Relaxed structures from a DFT study of the C11b WSi2(110) / 15.5 O atoms per nm² / C11b WSi2(110) junction

They can include metastable forms and reference structures, such as a clean host or a free molecule. Learned potentials proposed many of the starting structures, and made any amorphous part.

One of the parted halves (O11Si46W22), relaxed in r2SCAN with the first 24 atoms held:
79
Lattice="9.0292 0 0 4.4599 7.8509 0 0 0 39" pbc="T T F"
Si 4.413 0.008 28.666
Si 8.928 0.008 28.666
W 2.157 1.322 28.666
W 6.672 1.322 28.666
Si 4.415 2.636 28.666
Si 8.93 2.636 28.666
Si 6.643 3.933 28.666
Si 11.158 3.933 28.666
W 4.387 5.247 28.666
W 8.902 5.247 28.666
Si 6.645 6.562 28.666
Si 11.16 6.562 28.666
Si 1.043 0.674 30.936
Si 5.558 0.674 30.936
Si 3.271 1.97 30.936
Si 7.786 1.97 30.936
W 5.529 3.285 30.936
W 10.044 3.285 30.936
Si 3.273 4.599 30.936
Si 7.788 4.599 30.936
Si 5.501 5.896 30.936
Si 10.015 5.896 30.936
W 7.759 7.21 30.936
W 12.274 7.21 30.936
O 2.219 0.363 16.942
O 5.466 5.478 16.891
O 3.888 2.88 17.124
Si 6.116 6.798 17.62
Si 3.063 1.599 17.755
Si 4.896 4.106 17.816
O 6.246 3.266 18.069
O 7.605 1.038 18.153
O 8.773 3.51 18.528
O 7.377 6.284 18.53
O 4.101 0.728 18.699
O 1.942 2.191 18.741
O 4.97 7.199 18.771
Si 7.461 2.564 18.855
O 11.056 4.795 19.014
Si 8.175 0.154 19.411
Si 10.133 3.412 19.444
W 3.599 5.501 19.613
Si 8.025 7.323 19.604
W 7.834 1.966 21.334
Si 5.512 5.89 21.675
Si 3.265 4.495 21.811
Si 7.79 4.604 21.85
Si 1.079 0.683 21.897
Si 5.58 0.739 21.85
Si 3.265 1.969 21.852
W 5.566 3.299 21.901
Si 10.015 5.867 21.868
W 12.287 7.244 21.882
W 10.012 3.267 21.968
W 7.801 7.224 21.955
Si 4.444 0.027 24.131
Si 8.93 0.023 24.097
Si 4.424 2.64 24.091
Si 8.875 2.609 24.094
Si 6.647 3.931 24.077
Si 11.163 3.941 24.149
W 4.372 5.258 24.105
Si 6.62 6.546 24.117
Si 11.154 6.559 24.105
W 2.171 1.323 24.165
W 6.681 1.32 24.174
W 8.899 5.255 24.165
Si 1.036 0.671 26.389
Si 5.555 0.672 26.394
Si 3.279 1.975 26.395
Si 7.79 1.974 26.395
W 5.526 3.289 26.403
W 10.043 3.282 26.424
Si 3.273 4.599 26.386
Si 7.781 4.592 26.387
Si 5.503 5.895 26.389
Si 10.021 5.898 26.394
W 7.755 7.208 26.42
W 12.277 7.204 26.406

One of the parted halves (Si40W21), relaxed in r2SCAN with the first 24 atoms held:
61
Lattice="9.0292 0 0 4.4599 7.8509 0 0 0 39" pbc="T T F"
Si 1.114 0.648 6.5
Si 5.629 0.648 6.5
W 3.372 1.963 6.5
W 7.887 1.963 6.5
Si 5.631 3.277 6.5
Si 10.145 3.277 6.5
Si 3.344 4.574 6.5
Si 7.858 4.574 6.5
W 5.602 5.888 6.5
W 10.117 5.888 6.5
Si 7.861 7.203 6.5
Si 12.375 7.203 6.5
W 0 0 8.771
W 4.515 0 8.771
Si 2.258 1.314 8.771
Si 6.773 1.314 8.771
Si 4.486 2.611 8.771
Si 9.001 2.611 8.771
W 2.23 3.925 8.771
W 6.745 3.925 8.771
Si 4.488 5.24 8.771
Si 9.003 5.24 8.771
Si 6.716 6.536 8.771
Si 11.231 6.536 8.771
Si 5.638 0.651 11.041
W 3.371 1.961 11.027
W 7.887 1.959 11.027
Si 5.622 3.273 11.041
Si 10.135 3.274 11.038
Si 3.352 4.581 11.039
Si 7.863 4.579 11.04
W 5.599 5.89 11.024
W 10.12 5.892 11.025
Si 7.855 7.196 11.045
Si 1.113 0.645 11.053
Si 12.372 7.202 11.058
W 4.505 0.004 13.273
Si 2.248 1.313 13.328
Si 6.763 1.301 13.344
Si 4.487 2.613 13.32
Si 9.005 2.619 13.31
W 6.746 3.932 13.274
W 11.252 3.921 13.257
Si 4.473 5.234 13.336
Si 9.003 5.24 13.302
Si 6.732 6.543 13.323
W 4.465 7.841 13.326
Si 11.25 6.55 13.374
W 3.357 1.972 15.453
W 7.86 1.976 15.459
W 5.628 5.863 15.516
W 10.124 5.895 15.47
Si 5.632 3.287 15.603
Si 10.154 3.3 15.594
Si 7.869 4.533 15.579
Si 3.31 4.568 15.614
Si 7.879 7.233 15.589
Si 1.084 0.69 15.655
Si 5.594 0.656 15.693
W 12.349 7.227 15.977
Si 4.862 6.646 17.715

One of the parted halves (O11Si46W22), relaxed in r2SCAN with the first 24 atoms held:
79
Lattice="9.0292 0 0 4.4599 7.8509 0 0 0 39" pbc="T T F"
Si 4.413 0.008 28.666
Si 8.928 0.008 28.666
W 2.157 1.322 28.666
W 6.672 1.322 28.666
Si 4.415 2.636 28.666
Si 8.93 2.636 28.666
Si 6.643 3.933 28.666
Si 11.158 3.933 28.666
W 4.387 5.247 28.666
W 8.902 5.247 28.666
Si 6.645 6.562 28.666
Si 11.16 6.562 28.666
Si 1.043 0.674 30.936
Si 5.558 0.674 30.936
Si 3.271 1.97 30.936
Si 7.786 1.97 30.936
W 5.529 3.285 30.936
W 10.044 3.285 30.936
Si 3.273 4.599 30.936
Si 7.788 4.599 30.936
Si 5.501 5.896 30.936
Si 10.015 5.896 30.936
W 7.759 7.21 30.936
W 12.274 7.21 30.936
O 5.567 3.045 18.269
O 7.915 7.236 18.306
O 10.123 3.208 18.407
O 12.389 6.985 18.47
O 5.793 5.908 18.816
O 7.856 4.298 19.009
O 1.247 0.642 19.135
O 3.311 2.12 19.131
O 5.694 0.384 19.17
O 9.952 5.74 19.173
O 7.72 1.779 19.332
Si 6.659 7.173 19.349
Si 6.749 3.184 19.356
Si 4.353 3.327 19.383
Si 7.262 0.152 19.528
Si 1.719 2.159 19.485
Si 9.428 4.234 19.47
Si 9.05 7.091 19.453
W 4.131 5.707 19.686
W 7.827 1.944 21.438
Si 3.294 1.934 21.849
W 5.58 3.279 21.791
W 10.028 3.253 21.844
Si 3.238 4.59 21.756
Si 5.507 5.932 21.753
W 7.788 7.202 21.81
Si 5.541 0.726 21.931
Si 7.786 4.633 21.904
Si 10.023 5.895 21.923
Si 1.058 0.651 21.958
W 12.242 7.275 21.953
Si 4.425 0.015 24.139
W 2.181 1.319 24.13
W 6.672 1.343 24.146
Si 4.416 2.642 24.109
Si 8.892 2.615 24.075
Si 6.646 3.932 24.106
Si 11.162 3.933 24.135
W 4.382 5.236 24.082
W 8.899 5.256 24.137
Si 6.637 6.552 24.107
Si 11.153 6.554 24.149
Si 8.932 0.023 24.155
Si 1.045 0.676 26.407
Si 5.558 0.678 26.404
Si 3.275 1.974 26.408
Si 7.787 1.975 26.402
W 5.526 3.291 26.393
W 10.043 3.283 26.395
Si 3.275 4.598 26.395
Si 7.784 4.596 26.4
Si 5.5 5.894 26.394
Si 10.015 5.894 26.414
W 7.756 7.209 26.395
W 12.275 7.207 26.397

One of the parted halves (OSi40W21), relaxed in r2SCAN with the first 24 atoms held:
62
Lattice="9.0292 0 0 4.4599 7.8509 0 0 0 39" pbc="T T F"
Si 1.114 0.648 6.5
Si 5.629 0.648 6.5
W 3.372 1.963 6.5
W 7.887 1.963 6.5
Si 5.631 3.277 6.5
Si 10.145 3.277 6.5
Si 3.344 4.574 6.5
Si 7.858 4.574 6.5
W 5.602 5.888 6.5
W 10.117 5.888 6.5
Si 7.861 7.203 6.5
Si 12.375 7.203 6.5
W 0 0 8.771
W 4.515 0 8.771
Si 2.258 1.314 8.771
Si 6.773 1.314 8.771
Si 4.486 2.611 8.771
Si 9.001 2.611 8.771
W 2.23 3.925 8.771
W 6.745 3.925 8.771
Si 4.488 5.24 8.771
Si 9.003 5.24 8.771
Si 6.716 6.536 8.771
Si 11.231 6.536 8.771
Si 5.643 0.65 11.033
W 3.369 1.964 11.033
W 7.89 1.962 11.03
Si 5.623 3.273 11.045
Si 10.139 3.275 11.045
Si 3.348 4.577 11.047
Si 7.862 4.578 11.036
W 5.597 5.886 11.025
W 10.126 5.885 11.023
Si 7.854 7.191 11.038
Si 1.116 0.645 11.054
Si 12.375 7.201 11.055
W 8.975 7.841 13.241
Si 2.255 1.296 13.335
Si 6.774 1.303 13.347
Si 4.502 2.593 13.322
Si 9.013 2.614 13.312
W 2.232 3.906 13.305
W 6.747 3.932 13.282
Si 4.472 5.23 13.336
Si 8.997 5.23 13.282
Si 6.727 6.538 13.321
W 4.465 7.845 13.319
Si 11.263 6.556 13.357
W 10.065 5.976 15.423
W 3.387 1.926 15.471
W 7.891 1.999 15.479
W 5.582 5.878 15.519
Si 7.849 7.247 15.537
Si 1.078 0.686 15.628
Si 5.598 0.697 15.639
Si 5.632 3.285 15.595
Si 7.822 4.572 15.626
Si 10.06 3.401 15.683
Si 3.256 4.666 15.677
W 12.305 7.247 16.011
O 2.503 3.377 16.736
Si 4.784 6.588 17.744

One of the parted halves (O10Si46W22), relaxed in r2SCAN with the first 24 atoms held:
78
Lattice="9.0292 0 0 4.4599 7.8509 0 0 0 39" pbc="T T F"
Si 4.413 0.008 28.666
Si 8.928 0.008 28.666
W 2.157 1.322 28.666
W 6.672 1.322 28.666
Si 4.415 2.636 28.666
Si 8.93 2.636 28.666
Si 6.643 3.933 28.666
Si 11.158 3.933 28.666
W 4.387 5.247 28.666
W 8.902 5.247 28.666
Si 6.645 6.562 28.666
Si 11.16 6.562 28.666
Si 1.043 0.674 30.936
Si 5.558 0.674 30.936
Si 3.271 1.97 30.936
Si 7.786 1.97 30.936
W 5.529 3.285 30.936
W 10.044 3.285 30.936
Si 3.273 4.599 30.936
Si 7.788 4.599 30.936
Si 5.501 5.896 30.936
Si 10.015 5.896 30.936
W 7.759 7.21 30.936
W 12.274 7.21 30.936
O 7.571 1.531 17.918
O 5.576 3.201 18.245
O 10.327 3.259 18.407
O 12.357 6.848 18.445
O 7.603 6.912 18.514
Si 7.045 2.8 18.809
O 7.933 4.147 18.764
O 5.561 0.291 18.998
Si 7.211 0.373 19.039
O 1.271 0.701 19.165
O 3.452 2.165 19.258
O 9.867 5.723 19.26
Si 9.428 4.176 19.417
Si 1.841 2.184 19.501
Si 4.536 3.378 19.494
Si 8.914 7.051 19.485
Si 6.383 7.092 19.627
W 4.11 5.789 19.77
W 7.721 1.946 21.232
W 9.997 3.261 21.828
Si 3.223 4.582 21.772
Si 5.57 5.889 21.82
Si 5.551 0.726 21.895
Si 3.289 1.951 21.875
W 5.53 3.309 21.888
Si 7.771 4.6 21.884
Si 9.996 5.889 21.917
W 7.785 7.223 21.887
W 12.287 7.253 21.866
Si 1.022 0.711 21.969
Si 4.43 0.023 24.141
Si 8.928 0.014 24.136
W 2.168 1.324 24.145
W 6.682 1.318 24.148
Si 4.418 2.643 24.109
Si 8.891 2.617 24.051
Si 6.651 3.928 24.122
Si 11.154 3.936 24.126
W 4.366 5.249 24.11
W 8.897 5.255 24.14
Si 6.632 6.556 24.132
Si 11.163 6.554 24.124
Si 1.039 0.677 26.4
Si 5.56 0.674 26.389
Si 3.275 1.973 26.409
Si 7.791 1.973 26.398
W 5.528 3.285 26.396
W 10.043 3.285 26.403
Si 3.27 4.597 26.393
Si 7.787 4.594 26.4
Si 5.5 5.893 26.398
Si 10.017 5.897 26.406
W 7.757 7.209 26.406
W 12.275 7.206 26.399

One of the parted halves (OSi41W21), relaxed in r2SCAN with the first 24 atoms held:
63
Lattice="9.0292 0 0 4.4599 7.8509 0 0 0 39" pbc="T T F"
Si 1.114 0.648 6.5
Si 5.629 0.648 6.5
W 3.372 1.963 6.5
W 7.887 1.963 6.5
Si 5.631 3.277 6.5
Si 10.145 3.277 6.5
Si 3.344 4.574 6.5
Si 7.858 4.574 6.5
W 5.602 5.888 6.5
W 10.117 5.888 6.5
Si 7.861 7.203 6.5
Si 12.375 7.203 6.5
W 0 0 8.771
W 4.515 0 8.771
Si 2.258 1.314 8.771
Si 6.773 1.314 8.771
Si 4.486 2.611 8.771
Si 9.001 2.611 8.771
W 2.23 3.925 8.771
W 6.745 3.925 8.771
Si 4.488 5.24 8.771
Si 9.003 5.24 8.771
Si 6.716 6.536 8.771
Si 11.231 6.536 8.771
Si 5.634 0.652 11.04
W 3.372 1.964 11.025
W 7.886 1.964 11.024
Si 10.141 3.279 11.034
Si 3.352 4.58 11.044
Si 7.863 4.579 11.039
W 5.599 5.887 11.03
W 10.12 5.89 11.032
Si 7.848 7.196 11.028
Si 12.372 7.199 11.048
Si 1.111 0.65 11.053
Si 5.624 3.275 11.051
W 4.494 0.005 13.257
Si 2.245 1.314 13.299
Si 6.781 1.301 13.318
Si 4.487 2.617 13.342
Si 9.021 2.632 13.299
W 2.227 3.913 13.282
W 6.751 3.929 13.293
Si 8.995 5.241 13.31
Si 6.719 6.534 13.331
W 13.481 7.849 13.306
Si 4.476 5.246 13.369
Si 11.255 6.554 13.364
W 10.112 5.953 15.448
Si 1.188 0.553 15.5
Si 5.543 0.621 15.507
W 3.369 1.967 15.493
W 7.912 1.971 15.521
Si 5.787 3.205 15.592
Si 10.103 3.338 15.58
Si 3.223 4.68 15.614
W 5.591 5.846 15.574
Si 7.875 7.207 15.607
Si 7.872 4.574 15.67
W 12.361 7.306 16.238
O 7.673 1.011 17.275
Si 4.304 3.446 17.381
Si 4.358 5.715 17.802

One of the parted halves (O10Si45W22), relaxed in r2SCAN with the first 24 atoms held:
77
Lattice="9.0292 0 0 4.4599 7.8509 0 0 0 39" pbc="T T F"
Si 4.413 0.008 28.666
Si 8.928 0.008 28.666
W 2.157 1.322 28.666
W 6.672 1.322 28.666
Si 4.415 2.636 28.666
Si 8.93 2.636 28.666
Si 6.643 3.933 28.666
Si 11.158 3.933 28.666
W 4.387 5.247 28.666
W 8.902 5.247 28.666
Si 6.645 6.562 28.666
Si 11.16 6.562 28.666
Si 1.043 0.674 30.936
Si 5.558 0.674 30.936
Si 3.271 1.97 30.936
Si 7.786 1.97 30.936
W 5.529 3.285 30.936
W 10.044 3.285 30.936
Si 3.273 4.599 30.936
Si 7.788 4.599 30.936
Si 5.501 5.896 30.936
Si 10.015 5.896 30.936
W 7.759 7.21 30.936
W 12.274 7.21 30.936
O 8.526 2.366 17.879
O 6.235 3.646 18.345
O 7.777 7.165 18.392
O 12.668 7.578 18.381
O 8.589 4.783 18.846
Si 8.677 1.148 18.963
Si 7.777 3.389 18.965
O 10.33 6.741 18.952
O 1.425 0.957 19.055
O 3.519 2.581 19.062
O 3.305 5.111 19.123
Si 8.841 6.306 19.336
W 4.774 3.981 19.413
Si 11.874 6.656 19.511
Si 6.694 7.346 19.585
O 5.645 6.043 19.655
Si 2.091 2.397 19.859
W 7.87 2.075 21.153
Si 5.455 5.951 21.473
Si 5.662 0.742 21.791
W 5.468 3.365 21.813
W 7.803 7.163 21.826
Si 3.356 1.862 21.942
W 10.073 3.236 21.902
Si 7.776 4.559 21.896
Si 3.271 4.69 21.907
Si 10.048 5.854 21.88
Si 0.93 0.626 22.021
W 12.264 7.194 21.954
Si 4.439 0.007 24.107
W 2.17 1.316 24.12
W 6.663 1.33 24.143
Si 4.431 2.638 24.124
Si 8.883 2.608 24.094
Si 6.642 3.93 24.1
W 8.903 5.232 24.125
Si 6.638 6.541 24.072
Si 11.15 6.564 24.12
Si 11.17 3.931 24.16
W 4.382 5.228 24.161
Si 13.388 7.847 24.157
Si 1.041 0.67 26.404
Si 5.555 0.674 26.38
Si 3.278 1.968 26.407
Si 7.786 1.974 26.399
W 5.533 3.282 26.409
W 10.043 3.279 26.401
Si 3.276 4.599 26.389
Si 7.784 4.593 26.387
Si 5.509 5.895 26.4
Si 10.016 5.895 26.406
W 7.756 7.207 26.393
W 12.272 7.213 26.405
